Relaxed surfaces of TiCa6Zr7B14O42 (R-3)

Miller indices refer to the conventional cell with roughly a = 13.0 Å, c = 16.0 Å. A slab's termination, or an adsorbate's site, needn't be the most stable one. Unless it was free, the lattice is the bulk crystal's, which may come from another functional.

A (12-32) slab with H2O added as an adsorbate (28 B, 12 Ca, 2 H, 85 O, 2 Ti and 14 Zr atoms, net moment 4 μB), relaxed in r2SCAN with the first 28 atoms held:
143
Lattice="13.0597 0 0 0.0423 15.9515 0 0 0 24.7215" pbc="T T F"
O 1.451 10.04 7.634
O 5.172 0.883 7.729
O 10.81 3.168 7.702
O 3.234 5.373 7.697
O 8.938 7.785 7.659
O 7.101 12.318 7.665
O 12.636 14.59 7.733
B 4.652 2.098 8.034
B 10.346 4.399 7.988
B 2.718 6.58 7.997
B 8.399 8.991 7.991
B 0.943 11.257 7.975
B 6.582 13.527 7.997
B 12.139 15.819 8.04
O 3.435 7.777 8.107
O 12.837 1.037 8.216
O 5.354 3.309 8.176
O 11.106 5.576 8.173
O 9.104 10.185 8.154
O 1.671 12.436 8.153
O 7.302 14.716 8.17
O 8.996 4.596 8.311
O 10.766 0.039 8.407
O 3.318 2.246 8.413
O 1.382 6.735 8.414
O 7.066 9.112 8.377
O 12.674 11.401 8.356
O 5.253 13.659 8.391
Zr 9.396 6.484 9.125
Zr 1.829 8.72 9.089
Zr 7.466 11.048 9.148
Zr 11.236 1.958 9.213
Zr 3.689 4.141 9.184
Zr 13.089 13.3 9.164
Zr 5.68 15.581 9.19
Ca 7.416 3.202 9.277
Ti 13.006 5.41 9.288
Ca 5.507 7.706 9.336
Ca 11.115 10.025 9.333
Ca 1.771 0.868 9.418
Ca 3.665 12.314 9.377
Ca 9.305 14.554 9.363
O 7.396 6.287 9.83
O 12.936 8.567 9.843
O 9.243 1.829 9.918
O 1.639 4.092 9.896
O 5.486 10.869 9.858
O 11.113 13.098 9.881
O 3.689 15.424 9.891
O 5.969 1.461 10.204
O 9.706 8.293 10.232
O 2.215 10.491 10.236
O 11.559 3.807 10.27
O 4.063 5.945 10.254
O 7.787 12.855 10.255
O 0.346 15.066 10.331
O 2.812 7.904 10.848
O 4.669 3.326 10.944
O 8.464 10.24 10.894
O 1.054 12.481 10.905
O 12.243 1.14 10.971
O 10.174 5.643 10.958
B 7.055 5.691 11.033
B 12.639 7.917 11.034
O 6.682 14.85 11.022
B 8.926 1.138 11.078
B 5.199 2.074 11.147
B 1.398 3.44 11.102
B 3.248 6.632 11.117
B 8.875 8.941 11.105
B 5.167 10.279 11.068
B 1.456 11.188 11.14
B 10.8 12.512 11.094
B 3.377 14.843 11.105
B 10.696 4.392 11.168
O 13.033 6.604 11.22
B 7.072 13.534 11.207
B 12.645 15.787 11.217
O 1.951 2.197 11.307
O 7.424 4.389 11.288
O 5.56 8.984 11.311
O 11.249 11.234 11.346
O 9.521 15.846 11.279
O 3.805 13.564 11.36
O 6.262 6.391 11.912
O 8.061 1.708 11.975
O 0.615 4.038 12.048
O 11.935 8.612 11.988
O 4.405 10.978 11.968
O 10.001 13.189 11.973
O 2.577 15.535 11.979
O 10.366 3.693 12.327
O 2.933 6.047 12.331
O 8.493 8.305 12.266
O 4.95 1.429 12.357
O 1.143 10.602 12.356
O 6.763 12.876 12.387
O 12.306 15.202 12.427
Ca 4.806 4.666 12.822
Ca 2.975 9.166 12.805
Ti 6.632 0.112 12.938
Ca 8.589 11.426 12.905
Ca 1.144 13.769 12.866
Ca 12.224 2.327 12.983
Ca 10.349 6.947 12.961
Zr 2.917 1.373 13.081
Zr 8.376 3.547 13.06
Zr 0.96 5.858 13.06
Zr 6.577 8.148 13.058
Zr 12.238 10.419 13.079
Zr 4.802 12.736 13.106
Zr 10.305 14.99 13.094
O 3.279 3.305 13.839
O 1.392 7.833 13.784
O 12.636 12.385 13.826
O 5.26 14.726 13.801
O 10.604 0.949 13.936
O 8.832 5.467 13.85
O 7.01 10.072 13.872
O 6.758 4.478 14.044
O 8.57 15.854 13.984
O 1.258 2.199 14.08
O 12.432 6.749 14.071
O 4.946 9.041 14.06
O 10.615 11.298 14.092
O 3.211 13.679 14.095
B 9.254 1.08 14.23
B 1.945 3.405 14.229
B 7.51 5.637 14.212
B 0.084 7.939 14.214
B 5.676 10.214 14.237
B 11.311 12.5 14.226
B 3.934 14.861 14.221
O 6.984 6.853 14.527
O 10.73 13.681 14.549
O 3.352 0.104 14.552
O 8.697 2.266 14.56
O 1.373 4.59 14.555
O 12.593 9.127 14.597
O 5.14 11.417 14.563
O 9.942 8.327 14.852
H 10.725 8.738 15.252
H 9.222 8.319 15.489

A (12-32) slab with H2O added as an adsorbate (28 B, 12 Ca, 2 H, 85 O, 2 Ti and 14 Zr atoms, net moment 4 μB), relaxed in r2SCAN with the first 28 atoms held:
143
Lattice="13.0597 0 0 0.0423 15.9515 0 0 0 24.7215" pbc="T T F"
O 1.451 10.04 7.634
O 5.172 0.883 7.729
O 10.81 3.168 7.702
O 3.234 5.373 7.697
O 8.938 7.785 7.659
O 7.101 12.318 7.665
O 12.636 14.59 7.733
B 4.652 2.098 8.034
B 10.346 4.399 7.988
B 2.718 6.58 7.997
B 8.399 8.991 7.991
B 0.943 11.257 7.975
B 6.582 13.527 7.997
B 12.139 15.819 8.04
O 3.435 7.777 8.107
O 12.837 1.037 8.216
O 5.354 3.309 8.176
O 11.106 5.576 8.173
O 9.104 10.185 8.154
O 1.671 12.436 8.153
O 7.302 14.716 8.17
O 8.996 4.596 8.311
O 10.766 0.039 8.407
O 3.318 2.246 8.413
O 1.382 6.735 8.414
O 7.066 9.112 8.377
O 12.674 11.401 8.356
O 5.253 13.659 8.391
Zr 9.393 6.485 9.114
Zr 1.833 8.724 9.088
Zr 11.234 1.951 9.212
Zr 3.694 4.145 9.182
Zr 7.464 11.048 9.15
Zr 13.083 13.299 9.164
Zr 5.684 15.577 9.198
Ca 7.41 3.222 9.287
Ti 13.014 5.414 9.277
Ca 5.51 7.718 9.349
Ca 11.115 10.022 9.337
Ca 1.771 0.86 9.405
Ca 3.664 12.298 9.372
Ca 9.297 14.558 9.385
O 7.398 6.278 9.831
O 12.935 8.561 9.819
O 9.243 1.86 9.947
O 1.646 4.107 9.89
O 5.483 10.856 9.856
O 11.107 13.101 9.873
O 3.692 15.429 9.905
O 6.012 1.467 10.206
O 2.19 10.49 10.236
O 11.585 3.8 10.267
O 4.081 5.949 10.259
O 9.672 8.267 10.271
O 7.792 12.85 10.253
O 0.345 15.066 10.317
O 2.834 7.914 10.85
O 4.7 3.342 10.927
O 10.191 5.634 10.935
O 8.448 10.234 10.903
O 1.019 12.47 10.911
O 12.234 1.13 10.967
B 7.076 5.704 11.048
B 12.641 7.916 11.013
O 6.675 14.837 11.022
B 8.932 1.162 11.104
B 5.185 2.068 11.113
B 1.4 3.451 11.091
B 3.268 6.641 11.121
B 5.174 10.271 11.073
B 1.432 11.181 11.145
B 10.79 12.515 11.086
B 3.353 14.834 11.104
B 10.729 4.391 11.159
O 13.039 6.607 11.211
B 8.886 8.957 11.156
B 7.055 13.524 11.199
B 12.643 15.776 11.212
O 1.934 2.2 11.29
O 7.453 4.404 11.315
O 5.606 8.988 11.326
O 11.228 11.233 11.334
O 9.511 15.865 11.288
O 3.758 13.546 11.35
O 6.303 6.413 11.932
O 8.089 1.743 12.025
O 0.63 4.053 12.045
O 11.918 8.61 11.951
O 4.384 10.955 11.958
O 9.995 13.201 11.962
O 2.541 15.519 11.977
O 4.853 1.383 12.266
O 10.412 3.726 12.341
O 2.953 6.06 12.337
O 6.713 12.83 12.349
O 8.579 8.382 12.381
O 1.127 10.594 12.363
O 12.311 15.186 12.419
Ca 4.837 4.673 12.818
Ca 10.395 6.922 12.848
Ca 2.956 9.162 12.828
Ca 8.559 11.455 12.898
Ca 1.123 13.744 12.876
Ti 6.631 0.203 12.983
Ca 12.261 2.332 12.965
Zr 2.896 1.354 13.052
Zr 8.428 3.583 13.066
Zr 0.976 5.861 13.062
Zr 6.598 8.18 13.094
Zr 12.209 10.413 13.083
Zr 4.771 12.734 13.089
Zr 10.3 14.989 13.098
O 5.247 14.717 13.737
O 3.327 3.278 13.846
O 8.85 5.529 13.833
O 1.356 7.827 13.797
O 12.608 12.368 13.843
O 10.662 0.977 13.918
O 6.977 10.113 13.881
O 12.399 6.717 14.04
O 8.642 15.888 14.017
O 1.274 2.223 14.08
O 6.807 4.475 14.073
O 4.941 9.034 14.068
O 10.574 11.292 14.069
O 3.193 13.703 14.094
B 9.328 1.109 14.245
B 1.992 3.41 14.228
B 7.526 5.662 14.219
B 0.033 7.92 14.198
B 5.641 10.228 14.244
B 11.277 12.486 14.226
B 3.941 14.87 14.197
O 1.444 4.608 14.548
O 6.966 6.855 14.539
O 3.395 0.127 14.551
O 8.779 2.306 14.603
O 12.511 9.092 14.551
O 5.072 11.416 14.561
O 10.702 13.67 14.55
O 6.284 1.315 14.809
H 5.436 1.531 15.208
H 7.001 1.857 15.18

A (12-32) slab with H2O added as an adsorbate (28 B, 12 Ca, 2 H, 85 O, 2 Ti and 14 Zr atoms, net moment 4 μB), relaxed in r2SCAN with the first 28 atoms held:
143
Lattice="13.0597 0 0 0.0423 15.9515 0 0 0 24.7215" pbc="T T F"
O 1.451 10.04 7.634
O 5.172 0.883 7.729
O 10.81 3.168 7.702
O 3.234 5.373 7.697
O 8.938 7.785 7.659
O 7.101 12.318 7.665
O 12.636 14.59 7.733
B 4.652 2.098 8.034
B 10.346 4.399 7.988
B 2.718 6.58 7.997
B 8.399 8.991 7.991
B 0.943 11.257 7.975
B 6.582 13.527 7.997
B 12.139 15.819 8.04
O 3.435 7.777 8.107
O 12.837 1.037 8.216
O 5.354 3.309 8.176
O 11.106 5.576 8.173
O 9.104 10.185 8.154
O 1.671 12.436 8.153
O 7.302 14.716 8.17
O 8.996 4.596 8.311
O 10.766 0.039 8.407
O 3.318 2.246 8.413
O 1.382 6.735 8.414
O 7.066 9.112 8.377
O 12.674 11.401 8.356
O 5.253 13.659 8.391
Zr 9.391 6.484 9.114
Zr 1.833 8.724 9.088
Zr 11.235 1.951 9.211
Zr 3.695 4.143 9.182
Zr 7.463 11.049 9.15
Zr 13.085 13.299 9.164
Zr 5.684 15.579 9.199
Ca 7.411 3.215 9.281
Ti 13.012 5.412 9.277
Ca 5.508 7.717 9.349
Ca 11.115 10.021 9.336
Ca 1.773 0.864 9.407
Ca 3.664 12.301 9.374
Ca 9.297 14.556 9.38
O 7.396 6.28 9.828
O 12.936 8.561 9.822
O 9.243 1.846 9.933
O 1.644 4.102 9.89
O 5.482 10.857 9.858
O 11.109 13.104 9.873
O 3.692 15.428 9.906
O 5.998 1.473 10.192
O 2.193 10.491 10.236
O 11.581 3.8 10.264
O 4.077 5.948 10.261
O 9.672 8.266 10.273
O 7.785 12.85 10.26
O 0.351 15.066 10.324
O 2.83 7.913 10.85
O 4.691 3.339 10.931
O 10.181 5.625 10.937
O 8.446 10.232 10.903
O 1.021 12.471 10.911
O 12.243 1.136 10.966
B 7.069 5.702 11.043
B 12.637 7.916 11.014
O 6.668 14.843 11.022
B 8.928 1.154 11.092
B 5.202 2.074 11.122
B 1.402 3.448 11.093
B 3.261 6.64 11.121
B 5.173 10.272 11.074
B 1.433 11.18 11.145
B 10.79 12.517 11.086
B 3.359 14.837 11.108
B 10.719 4.381 11.158
O 13.031 6.605 11.211
B 8.885 8.955 11.156
B 7.05 13.531 11.203
B 12.65 15.783 11.213
O 1.95 2.203 11.294
O 7.436 4.4 11.306
O 5.601 8.988 11.326
O 11.225 11.234 11.332
O 9.515 15.86 11.286
O 3.759 13.548 11.356
O 6.3 6.415 11.928
O 8.08 1.733 12.004
O 0.625 4.045 12.044
O 11.914 8.61 11.952
O 4.387 10.959 11.962
O 9.998 13.206 11.962
O 2.559 15.53 11.986
O 4.91 1.41 12.303
O 10.398 3.706 12.332
O 2.942 6.058 12.336
O 8.577 8.38 12.381
O 1.126 10.591 12.361
O 6.717 12.848 12.363
O 12.315 15.199 12.424
Ca 4.833 4.676 12.813
Ca 10.386 6.915 12.847
Ca 2.954 9.16 12.828
Ca 8.559 11.456 12.894
Ca 1.127 13.753 12.873
Ti 6.623 0.191 13.021
Ca 12.254 2.326 12.975
Zr 2.918 1.368 13.055
Zr 8.407 3.564 13.058
Zr 0.966 5.858 13.06
Zr 6.597 8.177 13.093
Zr 12.208 10.415 13.082
Zr 4.77 12.735 13.096
Zr 10.307 14.998 13.095
O 3.319 3.294 13.849
O 8.84 5.514 13.823
O 1.352 7.823 13.795
O 12.61 12.373 13.835
O 5.251 14.712 13.761
O 10.648 0.973 13.934
O 6.976 10.113 13.877
O 12.391 6.719 14.039
O 8.622 15.884 14.004
O 1.281 2.213 14.077
O 6.793 4.468 14.07
O 4.94 9.033 14.068
O 10.575 11.299 14.068
O 3.191 13.709 14.099
B 9.307 1.103 14.247
B 1.983 3.409 14.229
B 7.519 5.652 14.213
B 0.029 7.921 14.196
B 5.64 10.226 14.242
B 11.28 12.493 14.221
B 3.943 14.873 14.212
O 1.42 4.6 14.549
O 6.964 6.848 14.534
O 12.511 9.095 14.549
O 10.708 13.678 14.546
O 3.403 0.136 14.559
O 8.752 2.297 14.595
O 5.072 11.414 14.564
O 6.23 1.181 14.954
H 5.346 1.384 15.276
H 6.863 1.848 15.257

A (12-32) slab with H2O added as an adsorbate (28 B, 12 Ca, 2 H, 85 O, 2 Ti and 14 Zr atoms, net moment 4 μB), relaxed in r2SCAN with the first 28 atoms held:
143
Lattice="13.0597 0 0 0.0423 15.9515 0 0 0 24.7215" pbc="T T F"
O 1.451 10.04 7.634
O 5.172 0.883 7.729
O 10.81 3.168 7.702
O 3.234 5.373 7.697
O 8.938 7.785 7.659
O 7.101 12.318 7.665
O 12.636 14.59 7.733
B 4.652 2.098 8.034
B 10.346 4.399 7.988
B 2.718 6.58 7.997
B 8.399 8.991 7.991
B 0.943 11.257 7.975
B 6.582 13.527 7.997
B 12.139 15.819 8.04
O 3.435 7.777 8.107
O 12.837 1.037 8.216
O 5.354 3.309 8.176
O 11.106 5.576 8.173
O 9.104 10.185 8.154
O 1.671 12.436 8.153
O 7.302 14.716 8.17
O 8.996 4.596 8.311
O 10.766 0.039 8.407
O 3.318 2.246 8.413
O 1.382 6.735 8.414
O 7.066 9.112 8.377
O 12.674 11.401 8.356
O 5.253 13.659 8.391
Zr 9.393 6.485 9.114
Zr 1.836 8.725 9.088
Zr 7.462 11.047 9.148
Zr 11.237 1.951 9.219
Zr 3.689 4.139 9.185
Zr 13.086 13.302 9.167
Zr 5.675 15.579 9.188
Ca 7.411 3.202 9.274
Ti 13.007 5.404 9.275
Ca 11.119 10.02 9.328
Ca 1.766 0.868 9.428
Ca 5.508 7.723 9.353
Ca 3.661 12.311 9.379
Ca 9.303 14.549 9.361
O 7.398 6.293 9.822
O 12.943 8.563 9.832
O 9.238 1.829 9.912
O 1.641 4.096 9.906
O 5.48 10.864 9.854
O 11.108 13.096 9.865
O 3.685 15.421 9.894
O 5.967 1.461 10.198
O 11.594 3.818 10.245
O 2.201 10.492 10.236
O 4.086 5.944 10.267
O 9.687 8.271 10.267
O 7.766 12.851 10.259
O 0.334 15.07 10.337
O 2.845 7.917 10.845
O 4.669 3.325 10.942
O 10.179 5.625 10.937
O 8.459 10.239 10.898
O 1.041 12.481 10.91
O 12.228 1.146 10.981
B 7.062 5.709 11.031
B 12.644 7.919 11.023
O 6.66 14.848 11.021
B 8.913 1.139 11.069
B 5.2 2.073 11.144
B 1.403 3.441 11.113
B 10.698 4.364 11.13
B 3.267 6.642 11.118
B 5.181 10.28 11.073
B 1.445 11.187 11.145
B 10.792 12.506 11.077
B 3.366 14.844 11.108
O 13.037 6.606 11.223
B 8.902 8.962 11.151
B 7.047 13.533 11.206
B 12.626 15.794 11.221
O 1.954 2.198 11.312
O 7.401 4.4 11.285
O 5.616 9.001 11.325
O 11.245 11.229 11.327
O 9.499 15.844 11.272
O 3.785 13.56 11.361
O 6.309 6.435 11.922
O 9.987 13.184 11.949
O 8.043 1.708 11.964
O 11.922 8.608 11.965
O 4.399 10.968 11.964
O 2.573 15.542 11.983
O 0.637 4.044 12.07
O 10.322 3.64 12.248
O 2.938 6.064 12.332
O 4.954 1.427 12.353
O 8.6 8.39 12.379
O 1.136 10.602 12.363
O 6.732 12.877 12.386
O 12.279 15.192 12.424
Ca 4.844 4.693 12.797
Ca 10.399 6.908 12.84
Ca 2.968 9.165 12.824
Ti 6.615 0.101 12.936
Ca 8.566 11.45 12.898
Ca 1.115 13.773 12.868
Zr 8.376 3.533 13.039
Zr 2.925 1.386 13.08
Ca 12.194 2.355 13.091
Zr 0.97 5.86 13.051
Zr 6.62 8.183 13.092
Zr 12.221 10.418 13.083
Zr 4.772 12.734 13.107
Zr 10.28 14.982 13.084
O 3.32 3.335 13.817
O 1.367 7.827 13.784
O 12.6 12.384 13.831
O 5.243 14.719 13.802
O 10.579 0.915 13.949
O 8.904 5.46 13.856
O 6.98 10.122 13.877
O 6.802 4.51 14.036
O 8.535 15.851 13.98
O 1.308 2.232 14.109
O 12.41 6.728 14.064
O 4.953 9.023 14.069
O 10.578 11.284 14.065
O 3.186 13.688 14.092
B 9.233 1.066 14.232
B 2.001 3.432 14.24
B 7.576 5.652 14.209
B 0.051 7.932 14.202
B 5.644 10.222 14.245
B 11.268 12.487 14.216
B 3.918 14.865 14.221
O 7.065 6.872 14.521
O 10.675 13.662 14.538
O 3.347 0.112 14.552
O 8.691 2.265 14.551
O 1.437 4.623 14.596
O 12.541 9.108 14.558
O 5.067 11.405 14.569
O 11.902 3.795 14.925
H 12.727 4.227 15.21
H 11.164 4.289 15.291

A (12-32) slab (28 B, 12 Ca, 84 O, 2 Ti and 14 Zr atoms, net moment 4 μB), relaxed in r2SCAN with the first 28 atoms held:
140
Lattice="13.0597 0 0 0.0423 15.9515 0 0 0 24.7215" pbc="T T F"
O 1.451 10.04 7.634
O 5.172 0.883 7.729
O 10.81 3.168 7.702
O 3.234 5.373 7.697
O 8.938 7.785 7.659
O 7.101 12.318 7.665
O 12.636 14.59 7.733
B 4.652 2.098 8.034
B 10.346 4.399 7.988
B 2.718 6.58 7.997
B 8.399 8.991 7.991
B 0.943 11.257 7.975
B 6.582 13.527 7.997
B 12.139 15.819 8.04
O 3.435 7.777 8.107
O 12.837 1.037 8.216
O 5.354 3.309 8.176
O 11.106 5.576 8.173
O 9.104 10.185 8.154
O 1.671 12.436 8.153
O 7.302 14.716 8.17
O 8.996 4.596 8.311
O 10.766 0.039 8.407
O 3.318 2.246 8.413
O 1.382 6.735 8.414
O 7.066 9.112 8.377
O 12.674 11.401 8.356
O 5.253 13.659 8.391
Zr 9.39 6.483 9.115
Zr 1.833 8.724 9.088
Zr 7.46 11.046 9.148
Zr 11.236 1.954 9.211
Zr 3.692 4.142 9.186
Zr 13.086 13.299 9.165
Zr 5.679 15.581 9.19
Ca 7.412 3.21 9.283
Ti 13.011 5.408 9.279
Ca 11.116 10.018 9.335
Ca 1.771 0.867 9.417
Ca 5.507 7.715 9.352
Ca 3.662 12.307 9.377
Ca 9.302 14.556 9.37
O 7.395 6.285 9.823
O 12.937 8.562 9.822
O 9.244 1.841 9.92
O 1.643 4.095 9.895
O 5.48 10.863 9.857
O 11.108 13.104 9.871
O 3.689 15.425 9.895
O 5.974 1.463 10.202
O 2.199 10.493 10.235
O 11.574 3.801 10.263
O 4.072 5.945 10.264
O 9.674 8.269 10.27
O 7.774 12.852 10.258
O 0.345 15.066 10.331
O 2.828 7.914 10.849
O 4.679 3.33 10.945
O 10.175 5.624 10.94
O 8.446 10.236 10.9
O 1.034 12.477 10.911
O 12.24 1.139 10.972
B 7.064 5.703 11.036
B 12.635 7.916 11.013
O 6.674 14.851 11.022
B 8.922 1.153 11.08
B 5.206 2.076 11.146
B 1.4 3.441 11.099
B 3.255 6.64 11.122
B 5.172 10.277 11.073
B 1.441 11.183 11.145
B 10.788 12.515 11.081
B 3.366 14.842 11.105
B 10.71 4.378 11.159
O 13.024 6.604 11.209
B 8.887 8.958 11.153
B 7.056 13.534 11.205
B 12.641 15.785 11.216
O 1.952 2.198 11.303
O 7.425 4.4 11.293
O 5.596 8.993 11.322
O 11.226 11.235 11.33
O 9.509 15.857 11.279
O 3.785 13.559 11.357
O 6.297 6.423 11.919
O 8.062 1.728 11.978
O 0.617 4.037 12.045
O 11.914 8.613 11.951
O 4.394 10.967 11.965
O 9.989 13.202 11.955
O 2.57 15.537 11.98
O 10.385 3.696 12.328
O 2.931 6.06 12.336
O 4.954 1.428 12.353
O 8.58 8.385 12.378
O 1.129 10.595 12.36
O 6.738 12.877 12.383
O 12.299 15.199 12.425
Ca 4.821 4.685 12.82
Ca 10.381 6.914 12.85
Ca 2.953 9.157 12.831
Ti 6.627 0.109 12.94
Ca 8.565 11.447 12.898
Ca 1.125 13.763 12.873
Ca 12.234 2.32 12.99
Zr 2.923 1.376 13.077
Zr 8.389 3.561 13.061
Zr 0.956 5.855 13.06
Zr 6.598 8.179 13.087
Zr 12.212 10.415 13.08
Zr 4.778 12.734 13.103
Zr 10.295 14.992 13.089
O 3.288 3.314 13.825
O 8.844 5.507 13.824
O 1.351 7.82 13.795
O 12.606 12.379 13.829
O 5.251 14.722 13.796
O 10.607 0.949 13.935
O 6.976 10.116 13.872
O 6.782 4.49 14.044
O 12.386 6.725 14.037
O 8.565 15.869 13.983
O 1.269 2.205 14.08
O 4.94 9.034 14.066
O 10.577 11.295 14.067
O 3.195 13.689 14.092
B 9.258 1.089 14.229
B 1.957 3.411 14.224
B 7.521 5.659 14.204
B 0.029 7.923 14.196
B 5.642 10.226 14.242
B 11.276 12.492 14.217
B 3.927 14.865 14.22
O 6.979 6.861 14.527
O 12.517 9.1 14.548
O 10.695 13.674 14.539
O 3.354 0.111 14.551
O 8.712 2.281 14.558
O 1.384 4.595 14.552
O 5.076 11.414 14.568
